Relaxed structures from a DFT study of these cases:
- Ge on Ga's site near the interface of amorphous Al2O3 on amorphous InGaZnO4
- Ge on Ga's site with added H near the interface of amorphous Al2O3 on amorphous InGaZnO4

They can include metastable forms and reference structures, such as a clean host or a free molecule. Learned potentials proposed many of the starting structures, and made any amorphous part.

A periodic cell (Al52Ga19GeHIn20O158Zn20, charge +2), relaxed in r2SCAN:
271
Lattice="11 0 0 0 11 0 0 0 25.6374" pbc="T T T"
O 7.563 9.481 0.207
O 0.26 9.905 0.221
Ga 8.292 3.744 0.299
In 2.567 3.94 0.498
O 5.688 7.182 0.639
Zn 6.95 0.253 0.685
Zn 3.536 0.532 0.664
In 9.397 9.08 1.032
Ga 5.684 5.297 1.059
O 8.97 5.312 1.089
In 3.567 7.51 1.069
O 1.381 7.713 1.127
O 5.833 3.223 1.164
In 10.945 6.132 1.158
O 3.831 5.378 1.328
O 9.07 2.644 1.594
Zn 10.972 2.88 1.614
O 3.316 9.829 1.617
O 0.398 0.956 1.727
O 3.075 2.184 1.65
Zn 1.439 9.641 1.822
O 0.924 4.446 2.17
O 5.811 0.28 2.361
O 8.758 10.609 2.434
O 9.612 7.542 2.517
Ga 5.762 2.115 2.558
O 6.386 5.556 2.847
Zn 8.438 5.808 2.936
Ga 10.332 0.307 3.058
O 4.291 7.703 3.074
Ga 2.822 2.011 3.441
Zn 8.828 2.881 3.482
O 0.359 9.728 3.473
In 4.236 9.885 3.505
O 1.005 6.697 3.679
O 7.128 2.113 3.815
O 4.572 2.693 3.888
Zn 4.957 4.705 3.924
Ga 10.703 7.978 3.948
Ga 1.295 4.864 3.96
In 7.342 10.916 4.096
O 9.38 4.539 4.239
Zn 2.834 7.107 4.19
O 2.896 0.384 4.258
In 6.031 7.324 4.258
O 1.631 3.009 4.385
O 10.088 1.469 4.47
O 5.989 9.389 4.488
O 3.181 5.193 4.552
O 7.926 6.875 4.971
Zn 1.529 10.173 5.015
O 2.878 8.811 5.074
O 8.733 10.059 5.447
Ga 5.741 2.449 5.458
O 6.165 4.263 5.502
Zn 0.098 2.954 5.64
O 10.645 8.132 5.753
O 6.595 0.919 5.926
O 0.828 4.912 5.902
In 8.323 4.979 5.947
O 5.046 6.829 6.091
In 2.768 4.041 6.333
In 9.735 0.55 6.444
In 8.652 8.223 6.535
O 4.16 2.385 6.588
Zn 0.273 6.546 6.729
O 0.793 10.752 6.729
In 3.818 8.286 6.848
Zn 2.738 0.926 6.947
O 9.718 2.643 7.024
O 1.505 2.534 7.181
Zn 5.707 5.378 7.237
O 4.112 10.401 7.203
O 9.391 6.307 7.387
O 1.702 7.677 7.628
In 6.363 10.804 7.604
O 7.033 8.79 7.733
O 7.435 4.418 7.762
Ga 0.795 9.3 7.895
O 3.991 4.541 8.04
O 8.431 0.414 8.117
In 8.075 2.549 8.521
Ga 4.388 2.625 8.528
O 6.07 1.883 8.661
O 10.114 9.056 8.656
In 0.203 3.087 8.751
O 4.122 8.313 8.941
O 3.292 1.135 9.047
Zn 8.498 5.517 9.025
Ga 3.855 10.229 9.095
O 5.931 6.066 9.241
O 1.942 9.778 9.362
In 6.235 8.118 9.529
O 10.903 1.196 9.594
Zn 2.256 7.654 9.605
O 9.416 3.818 9.666
O 5.673 10.378 9.669
Ga 4.436 5.198 9.793
In 9.367 10.897 9.949
Zn 1.621 0.595 10.008
O 1.621 3.996 10.007
Ga 9.992 7.896 10.153
O 4.422 3.41 10.343
O 8.338 7.045 10.255
O 0.542 6.964 10.437
Zn 6.116 1.165 10.527
O 8.063 1.458 10.571
O 3.396 6.446 10.754
Ga 2.784 3.089 11.197
O 9.813 9.379 11.309
In 0.981 5.292 11.64
O 5.634 8.413 11.599
O 2.174 1.421 11.68
In 9.17 2.779 11.736
Zn 7.64 6.286 12.042
Ge 4.497 7.129 12.017
O 3.308 9.976 11.978
H 3.032 10.924 11.97
O 5.327 1.065 12.253
O 10.958 3.562 12.321
O 8.169 4.504 12.427
O 5.602 5.849 12.354
O 2.748 4.333 12.54
Zn 5.255 10.143 12.493
O 10.104 0.967 12.782
Ga 0.901 1.292 13.027
Ga 9.872 9.033 13.113
O 8.363 7.806 13.189
O 3.425 7.555 13.318
Ga 2.283 9.177 13.351
Zn 4.344 4.647 13.472
O 0.584 8.29 13.455
O 0.328 5.652 13.64
Ga 5.994 1.93 13.687
O 7.831 2.126 13.749
O 1.504 10.792 13.938
O 5.898 3.724 14.069
Al 0.038 3.978 14.132
Al 7.767 4.018 14.069
O 6.363 10.071 14.16
O 0.998 2.499 14.352
Ga 7.175 8.446 14.39
Al 0.552 6.99 14.693
O 9.456 9.872 14.686
In 9.337 1.029 14.817
O 9.414 3.736 14.896
O 7.487 5.581 15.021
O 3.13 9.228 15.086
O 4.142 5.699 15.265
Al 3.705 7.521 15.296
O 5.719 7.569 15.31
O 5.331 1.391 15.377
O 2.019 6.77 15.582
Al 1.987 10.466 15.654
Al 6.197 10.903 15.741
O 3.113 3.409 15.793
Al 5.837 5.662 15.8
O 10.182 7.252 15.783
O 0.7 4.28 16.025
Al 2.475 5.056 16.039
Al 1.441 2.526 16.083
Al 8.614 6.438 16.138
O 8.035 8.256 16.198
Al 9.851 9.004 16.249
O 7.847 0.273 16.263
O 2.31 1.02 16.309
O 0.523 9.679 16.345
Al 4.619 2.736 16.395
O 10.553 1.846 16.494
Al 9.775 3.506 16.703
O 5.744 4.1 16.768
O 5.516 9.723 16.837
Al 6.401 8.143 17.023
O 8.921 5.08 17.223
O 8.047 2.772 17.272
O 3.974 7.654 17.305
O 6.715 6.345 17.375
Al 7.256 4.289 17.665
O 2.742 10.172 17.68
Al 7.89 1.122 17.814
O 2.519 5.23 17.809
O 4.325 1.944 17.928
Al 4.175 9.307 17.887
O 1.56 2.585 18.047
Al 1.026 9.595 18.048
Al 2.668 1.072 18.144
Al 2.739 6.868 18.356
O 10.105 9.082 18.362
O 10.328 3.485 18.498
O 1.362 7.951 18.524
Al 10.896 1.768 18.641
Al 1.176 4.298 18.629
O 6.472 0.495 18.651
O 6.757 8.454 18.741
O 0.864 0.186 18.815
O 9.327 0.796 18.765
O 0.126 5.728 18.844
Al 9.473 5.018 19.206
Al 7.218 6.74 19.197
Al 10.705 7.408 19.225
O 8.96 6.824 19.282
O 7.468 4.735 19.361
Al 5.124 1.499 19.481
O 4.553 9.322 19.646
Al 9.471 10.262 19.617
Al 6.377 9.942 19.817
O 3.35 0.875 19.874
O 3.448 6.729 19.959
O 1.878 4.238 20.332
O 0.458 1.897 20.433
O 5.935 6.366 20.364
O 5.993 2.786 20.453
O 8.001 10.143 20.503
Al 0.973 0.176 20.704
Al 6.137 4.6 20.816
Al 4.842 7.745 20.772
O 2.076 9.745 20.824
O 5.568 0.335 20.885
O 9.775 4.707 20.931
O 0.117 7.467 20.95
O 10.463 10.296 21.029
Al 3.76 10.463 20.959
Al 2.943 5.461 21.076
Al 1.29 2.992 21.469
O 6.205 8.764 21.46
O 4.367 4.55 21.64
Al 6.599 1.646 21.828
Al 0.052 5.783 21.808
Al 1.662 8.166 21.762
O 3.606 8.243 22.012
Al 7.59 9.606 22.145
O 8.264 2.333 22.243
O 1.814 6.279 22.156
O 7.186 4.845 22.305
Al 8.873 4.19 22.387
O 0.984 0.442 22.512
O 2.676 2.439 22.492
O 0.432 3.974 22.627
Al 10.6 10.217 22.848
O 3.859 10.928 22.76
Al 4.127 3.347 22.923
O 6.984 0.093 23.006
O 9.062 9.067 22.982
O 5.599 2.383 23.126
O 9.777 5.94 23.072
Al 2.449 0.837 23.299
O 0.759 8.837 23.257
O 5.019 6.434 23.578
Al 4.139 7.904 23.639
Al 6.573 5.756 23.708
Al 5.343 10.828 23.748
Al 9.271 7.453 23.763
Al 8.704 1.718 23.866
O 9.994 0.521 24.167
O 9.312 3.54 24.197
O 7.572 7.164 24.188
O 5.352 9.12 24.244
Al 0.101 3.93 24.325
O 4.047 3.464 24.687
O 2.821 8.048 24.766
O 2.133 0.517 24.958
Al 5.706 2.636 25.019
Al 1.034 8.384 25.002
O 6.687 4.605 25.093
O 5.193 0.804 25.239
O 7.497 1.951 25.172
O 0.995 5.144 25.21
O 10.263 7.65 25.223
Al 6.55 8.221 25.195
O 0.58 2.566 25.331
Al 0.427 0.734 25.487

A periodic cell (Al52Ga19GeHIn20O158Zn20, charge +2), relaxed in r2SCAN:
271
Lattice="11 0 0 0 11 0 0 0 25.6374" pbc="T T T"
O 7.565 9.491 0.223
O 0.264 9.92 0.231
Ga 8.298 3.76 0.309
In 2.573 3.958 0.506
O 5.688 7.196 0.646
Zn 6.948 0.265 0.693
Zn 3.535 0.558 0.675
In 9.403 9.097 1.041
Ga 5.69 5.312 1.066
O 8.968 5.335 1.094
In 3.569 7.525 1.085
O 1.385 7.731 1.141
O 5.84 3.242 1.171
In 10.948 6.146 1.161
O 3.836 5.393 1.343
O 9.085 2.67 1.607
Zn 10.991 2.901 1.634
O 3.324 9.852 1.629
O 0.405 0.973 1.737
O 3.082 2.208 1.667
Zn 1.447 9.664 1.829
O 0.933 4.48 2.188
O 5.822 0.308 2.377
O 8.772 10.623 2.449
O 9.636 7.559 2.526
Ga 5.776 2.144 2.573
O 6.392 5.58 2.856
Zn 8.446 5.829 2.942
Ga 10.344 0.326 3.075
O 4.294 7.729 3.09
Ga 2.837 2.046 3.462
Zn 8.852 2.907 3.498
O 0.384 9.754 3.491
In 4.252 9.916 3.512
O 1.036 6.723 3.716
O 7.144 2.146 3.825
O 4.588 2.724 3.905
Zn 4.963 4.734 3.938
Ga 1.327 4.888 3.985
Ga 10.729 8.001 3.953
In 7.352 10.954 4.108
Zn 2.856 7.141 4.239
O 2.924 0.419 4.279
O 9.382 4.572 4.257
In 6.034 7.351 4.265
O 1.631 3.037 4.387
O 10.103 1.496 4.482
O 6.003 9.419 4.501
O 3.201 5.221 4.597
O 7.931 6.911 4.968
Zn 1.556 10.21 5.031
O 2.913 8.853 5.11
Ga 5.753 2.492 5.479
O 6.173 4.308 5.518
O 8.748 10.1 5.45
Zn 0.141 2.979 5.669
O 10.652 8.163 5.759
O 0.86 4.945 5.944
In 8.302 5.015 5.949
O 6.628 0.973 5.951
O 5.067 6.857 6.114
In 2.808 4.122 6.427
In 9.751 0.58 6.454
In 8.655 8.26 6.512
O 4.196 2.445 6.629
Zn 0.277 6.584 6.734
O 0.813 10.798 6.737
In 3.868 8.327 6.878
Zn 2.795 0.986 6.98
O 9.756 2.66 7.048
O 1.547 2.569 7.202
O 4.173 10.443 7.24
Zn 5.684 5.397 7.29
O 9.382 6.35 7.39
O 1.718 7.741 7.628
In 6.383 10.859 7.631
O 7.059 8.857 7.727
O 7.443 4.421 7.773
Ga 0.815 9.366 7.912
O 8.451 0.45 8.141
O 4.033 4.578 8.153
In 8.088 2.569 8.534
Ga 4.414 2.704 8.594
O 6.076 1.885 8.71
O 10.134 9.121 8.674
In 0.216 3.075 8.763
Zn 8.516 5.535 9.011
O 4.202 8.356 8.975
O 3.345 1.167 9.077
Ga 3.894 10.257 9.124
O 5.985 6.127 9.223
O 1.982 9.811 9.38
In 6.317 8.159 9.526
O 10.96 1.182 9.603
Zn 2.221 7.69 9.575
O 9.43 3.843 9.682
O 5.703 10.345 9.803
O 1.613 4.005 10.018
In 9.396 10.935 9.981
Zn 1.693 0.621 10.078
Ga 4.607 5.279 10.066
Ga 9.96 7.948 10.142
O 8.3 7.102 10.223
O 4.458 3.449 10.438
O 0.472 6.974 10.398
Zn 6.129 1.189 10.573
O 8.066 1.478 10.589
O 3.302 6.542 10.695
Ga 2.786 3.156 11.237
O 9.746 9.385 11.337
In 0.872 5.294 11.565
O 2.199 1.493 11.704
In 9.154 2.789 11.76
Ge 4.3 7.426 11.921
O 3.409 9.136 11.921
O 5.388 5.922 11.971
Zn 7.571 6.28 11.953
O 5.829 8.416 12.055
O 5.235 1.135 12.252
O 10.925 3.594 12.323
O 8.12 4.532 12.399
O 2.742 4.459 12.55
Zn 5.013 10.265 12.451
O 10.125 0.994 12.771
Ga 0.929 1.292 13.016
Ga 9.767 8.98 13.135
O 8.298 7.75 13.209
Zn 4.447 4.693 13.34
H 2.832 6.227 13.275
Ga 2.159 9.16 13.289
O 3.271 7.098 13.4
O 0.524 8.259 13.437
O 0.417 5.645 13.627
Ga 5.985 1.932 13.694
O 7.826 2.144 13.732
Ga 6.74 8.403 13.892
O 1.59 10.792 13.895
O 5.905 3.75 14.003
Al 0.059 3.985 14.132
Al 7.768 4.042 14.058
O 6.274 10.159 14.101
O 1.011 2.503 14.337
Al 0.555 6.974 14.704
O 9.499 9.902 14.67
In 9.337 1.029 14.805
O 9.419 3.765 14.868
O 7.451 5.574 15.017
O 3.105 9.115 14.961
O 5.679 7.578 15.234
O 4.138 5.655 15.338
O 5.341 1.408 15.382
Al 3.674 7.458 15.42
O 1.991 6.723 15.638
O 10.186 7.226 15.737
Al 2.024 10.402 15.651
Al 6.204 10.897 15.715
O 3.095 3.371 15.821
Al 5.829 5.648 15.84
O 0.684 4.261 16.027
Al 1.425 2.494 16.079
Al 2.469 5.01 16.077
Al 8.597 6.473 16.094
O 7.844 0.276 16.244
Al 9.823 8.977 16.202
O 2.283 0.979 16.294
O 8.121 8.244 16.299
O 0.53 9.626 16.321
Al 4.609 2.721 16.413
O 10.55 1.852 16.47
Al 9.789 3.53 16.685
O 5.76 4.063 16.768
O 5.504 9.71 16.796
Al 6.494 8.194 16.962
O 8.899 5.099 17.198
O 8.073 2.761 17.259
O 3.927 7.639 17.306
O 6.65 6.373 17.358
O 2.752 10.121 17.618
Al 7.273 4.264 17.654
Al 7.897 1.111 17.801
O 2.509 5.203 17.842
O 4.308 1.912 17.931
Al 4.2 9.28 17.896
O 1.549 2.57 18.041
Al 1.01 9.572 18.037
Al 2.648 1.042 18.138
Al 2.715 6.848 18.379
O 10.139 9.084 18.409
O 10.323 3.49 18.492
O 1.36 7.941 18.547
O 6.475 0.491 18.645
Al 10.895 1.765 18.634
Al 1.155 4.285 18.65
O 6.732 8.473 18.723
O 0.896 0.181 18.795
O 9.337 0.783 18.753
O 0.114 5.73 18.857
Al 9.456 5.03 19.209
Al 7.195 6.756 19.164
Al 10.689 7.415 19.24
O 7.461 4.731 19.343
O 8.939 6.827 19.292
Al 5.118 1.486 19.483
Al 9.473 10.259 19.628
O 4.545 9.315 19.653
Al 6.378 9.94 19.819
O 3.339 0.849 19.873
O 3.445 6.723 19.972
O 1.866 4.232 20.348
O 0.459 1.892 20.423
O 5.935 6.367 20.354
O 5.988 2.782 20.453
O 8 10.146 20.509
Al 0.985 0.175 20.698
Al 6.138 4.603 20.808
Al 4.843 7.739 20.78
O 2.071 9.736 20.833
O 5.566 0.331 20.885
O 9.766 4.708 20.934
O 0.106 7.467 20.967
O 10.466 10.314 21.037
Al 3.756 10.448 20.97
Al 2.937 5.454 21.086
Al 1.281 2.98 21.48
O 6.207 8.762 21.461
O 4.369 4.552 21.644
Al 6.598 1.648 21.831
Al 0.046 5.781 21.811
Al 1.656 8.164 21.77
O 3.608 8.25 22.019
Al 7.59 9.608 22.149
O 1.81 6.277 22.165
O 8.262 2.339 22.253
O 7.184 4.85 22.304
Al 8.87 4.193 22.393
O 0.992 0.457 22.51
O 2.679 2.447 22.5
O 0.419 3.967 22.633
O 3.861 10.931 22.768
Al 4.13 3.354 22.929
Al 10.605 10.232 22.852
O 6.981 0.097 23.01
O 9.065 9.078 22.988
O 5.6 2.385 23.133
O 9.777 5.942 23.082
Al 2.454 0.845 23.305
O 0.762 8.85 23.266
O 5.022 6.444 23.58
Al 4.141 7.914 23.648
Al 6.576 5.765 23.708
Al 9.276 7.462 23.767
Al 5.344 10.838 23.758
Al 8.706 1.729 23.877
O 10.001 0.535 24.173
O 9.31 3.548 24.209
O 7.575 7.174 24.193
Al 0.099 3.94 24.333
O 5.356 9.13 24.252
O 4.052 3.477 24.694
O 2.825 8.059 24.778
O 2.135 0.533 24.966
Al 5.712 2.649 25.026
Al 1.038 8.399 25.011
O 6.691 4.617 25.096
O 5.195 0.816 25.249
O 7.501 1.959 25.185
O 0.997 5.155 25.215
O 10.267 7.664 25.229
Al 6.555 8.232 25.202
O 0.584 2.582 25.346
Al 0.43 0.751 25.497

A periodic cell (Al52Ga19GeHIn20O158Zn20, charge +2), relaxed in r2SCAN:
271
Lattice="11 0 0 0 11 0 0 0 25.6374" pbc="T T T"
O 7.574 9.501 0.224
O 0.284 9.938 0.236
Ga 8.313 3.771 0.304
In 2.587 3.968 0.494
Zn 6.969 0.277 0.703
Zn 3.558 0.567 0.68
O 5.709 7.204 0.658
In 9.416 9.121 1.031
Ga 5.702 5.317 1.061
O 8.981 5.344 1.099
In 3.586 7.533 1.077
O 1.403 7.746 1.144
O 5.854 3.253 1.169
In 10.958 6.167 1.159
O 3.849 5.4 1.342
O 9.097 2.679 1.604
Zn 0 2.922 1.632
O 3.331 9.868 1.634
O 0.42 0.995 1.744
O 3.102 2.221 1.664
Zn 1.456 9.675 1.836
O 0.937 4.5 2.183
O 5.821 0.325 2.38
O 8.766 10.657 2.433
O 9.633 7.584 2.519
Ga 5.764 2.162 2.572
O 6.391 5.583 2.858
Zn 8.447 5.858 2.937
Ga 10.337 0.354 3.065
O 4.28 7.743 3.088
Ga 2.829 2.058 3.454
Zn 8.831 2.933 3.481
O 0.372 9.777 3.485
In 4.244 9.93 3.521
O 1.016 6.742 3.716
O 7.131 2.171 3.83
O 4.577 2.745 3.903
Zn 4.949 4.752 3.926
Ga 1.318 4.907 3.973
Ga 10.716 8.027 3.952
In 7.335 10.972 4.095
Zn 2.837 7.16 4.228
O 2.919 0.436 4.282
O 9.373 4.58 4.264
In 6.019 7.363 4.251
O 1.625 3.054 4.373
O 10.092 1.522 4.481
O 5.997 9.429 4.496
O 3.186 5.241 4.584
O 7.923 6.935 4.936
Zn 1.544 10.23 5.021
O 2.892 8.864 5.113
O 8.741 10.12 5.422
Ga 5.733 2.504 5.479
O 6.151 4.325 5.532
Zn 0.1 3.007 5.628
O 10.639 8.187 5.758
O 6.583 0.967 5.934
O 0.834 4.949 5.93
In 8.259 5.043 5.929
O 5.056 6.87 6.101
In 9.737 0.591 6.439
In 2.791 4.12 6.392
In 8.624 8.295 6.494
O 4.176 2.448 6.618
Zn 0.241 6.586 6.715
O 0.788 10.802 6.725
In 3.841 8.319 6.881
Zn 2.788 0.98 6.958
O 1.532 2.558 7.149
O 9.739 2.671 7.067
O 4.129 10.441 7.24
Zn 5.633 5.4 7.29
O 9.334 6.388 7.348
O 1.686 7.713 7.64
In 6.328 10.875 7.625
O 7.04 8.881 7.739
O 7.444 4.42 7.776
Ga 0.794 9.349 7.875
O 8.402 0.49 8.101
O 3.974 4.584 8.129
In 8.085 2.611 8.549
Ga 4.36 2.725 8.592
O 10.075 9.154 8.588
O 6.045 1.944 8.702
In 0.226 3.053 8.695
Zn 8.464 5.602 8.959
O 4.166 8.359 8.968
O 3.296 1.172 9.063
Ga 3.839 10.248 9.131
O 5.943 6.123 9.186
O 1.922 9.788 9.367
In 6.263 8.169 9.534
O 10.926 1.197 9.587
Zn 2.163 7.621 9.598
O 9.592 4.075 9.697
O 5.662 10.383 9.77
In 9.363 10.937 9.89
Ga 9.861 7.993 10.05
Zn 1.651 0.59 10.08
O 1.505 4.035 10.059
Ga 4.588 5.303 10.101
O 8.224 7.127 10.196
O 0.3 6.924 10.287
O 4.351 3.474 10.433
Zn 6.072 1.226 10.532
O 8.053 1.535 10.516
O 3.301 6.559 10.721
Ga 2.676 3.18 11.223
In 0.044 5.096 11.201
O 9.707 9.411 11.264
O 2.147 1.49 11.686
O 3.409 9.214 11.847
O 5.42 5.938 11.928
Zn 7.5 6.261 11.928
In 9.047 2.575 11.955
Ge 4.275 7.466 11.952
O 5.844 8.44 11.977
O 5.259 1.159 12.236
O 10.852 3.402 12.328
O 8.246 4.56 12.396
Zn 5.006 10.288 12.416
O 2.884 4.26 12.715
O 10.116 0.862 12.838
H 2.124 4.834 12.949
Ga 0.936 1.2 13.038
O 8.302 7.746 13.148
Ga 9.8 8.96 13.054
O 0.558 8.216 13.322
Ga 2.261 9.075 13.313
O 0.546 5.494 13.401
Zn 4.505 4.964 13.462
O 3.443 7.216 13.459
Ga 5.951 1.994 13.681
O 7.828 2.133 13.746
Ga 6.736 8.41 13.82
O 5.948 3.803 13.925
O 1.588 10.711 13.902
Al 0.067 3.921 14.113
Al 7.782 4.082 14.054
O 6.267 10.162 14.069
O 1.034 2.454 14.322
Al 0.638 6.852 14.48
O 9.504 9.839 14.611
In 9.347 0.957 14.862
O 9.429 3.782 14.857
O 7.474 5.581 15.029
O 3.134 9.147 15.029
O 5.782 7.594 15.247
Al 3.697 7.455 15.329
O 5.353 1.435 15.368
O 4.199 5.66 15.379
O 2.003 6.679 15.534
O 10.245 7.134 15.509
Al 2.018 10.381 15.672
Al 6.191 10.9 15.683
O 3.113 3.374 15.824
Al 5.876 5.697 15.904
O 0.699 4.252 15.964
Al 8.694 6.426 16.038
Al 9.913 8.868 16.042
Al 1.452 2.488 16.07
Al 2.485 5.015 16.066
O 7.835 0.263 16.234
O 2.285 0.965 16.297
Al 4.627 2.736 16.429
O 8.267 8.172 16.375
O 0.518 9.603 16.358
O 10.56 1.846 16.452
Al 9.804 3.518 16.682
O 5.799 4.066 16.769
O 5.553 9.706 16.797
Al 6.598 8.214 16.963
O 8.099 2.748 17.249
O 8.93 5.096 17.194
O 3.932 7.626 17.268
O 6.659 6.388 17.405
O 2.76 10.114 17.642
Al 7.309 4.253 17.665
Al 7.915 1.097 17.801
O 2.507 5.206 17.826
O 4.318 1.909 17.933
Al 4.217 9.26 17.86
O 1.561 2.574 18.031
Al 2.656 1.025 18.144
Al 1.009 9.553 18.088
Al 2.756 6.844 18.37
O 10.341 3.486 18.488
O 1.397 7.914 18.56
O 10.222 9.069 18.568
O 6.493 0.5 18.651
O 9.36 0.774 18.749
Al 10.916 1.765 18.652
Al 1.18 4.284 18.667
O 6.804 8.499 18.729
O 0.921 0.193 18.808
O 0.135 5.72 18.892
Al 9.481 5.021 19.239
Al 7.235 6.774 19.171
O 8.97 6.806 19.337
Al 10.719 7.413 19.29
O 7.5 4.705 19.354
Al 5.129 1.484 19.488
O 4.576 9.306 19.632
Al 9.496 10.268 19.669
Al 6.403 9.948 19.818
O 3.355 0.846 19.882
O 3.492 6.71 19.962
O 0.484 1.908 20.434
O 1.911 4.228 20.351
O 5.977 6.37 20.356
O 6.001 2.78 20.458
O 8.013 10.182 20.533
Al 1.007 0.188 20.716
Al 6.169 4.603 20.804
Al 4.874 7.74 20.767
O 2.08 9.736 20.838
O 5.579 0.327 20.89
O 9.802 4.686 20.961
O 0.129 7.458 21.014
Al 3.776 10.434 20.967
Al 2.975 5.458 21.087
O 10.476 10.362 21.081
Al 1.32 2.985 21.49
O 6.233 8.762 21.463
O 4.406 4.562 21.648
Al 6.615 1.643 21.831
Al 0.084 5.771 21.838
Al 1.677 8.168 21.784
O 3.638 8.261 22.008
O 1.856 6.281 22.173
Al 7.609 9.614 22.16
O 8.277 2.339 22.257
O 7.205 4.853 22.308
Al 8.881 4.186 22.401
O 1.024 0.475 22.527
O 2.72 2.448 22.5
O 0.48 3.982 22.648
O 3.884 10.925 22.773
Al 4.162 3.362 22.928
Al 10.629 10.25 22.874
O 7.002 0.103 23.022
O 9.086 9.085 23.002
O 5.625 2.386 23.138
O 9.808 5.936 23.107
Al 2.49 0.853 23.312
O 0.789 8.867 23.278
O 5.042 6.452 23.594
Al 4.162 7.924 23.641
Al 6.597 5.773 23.706
Al 9.3 7.465 23.768
Al 5.364 10.841 23.763
Al 8.718 1.727 23.879
O 10.022 0.548 24.188
O 9.333 3.547 24.208
O 7.597 7.178 24.196
Al 0.117 3.959 24.337
O 5.375 9.133 24.255
O 4.076 3.487 24.694
O 2.846 8.069 24.776
O 2.159 0.55 24.974
Al 5.73 2.652 25.026
Al 1.06 8.414 25.017
O 6.712 4.625 25.096
O 7.518 1.968 25.19
O 1.013 5.176 25.218
O 10.286 7.68 25.234
Al 6.573 8.234 25.204
O 5.214 0.821 25.254
O 0.61 2.604 25.352
Al 0.455 0.771 25.502
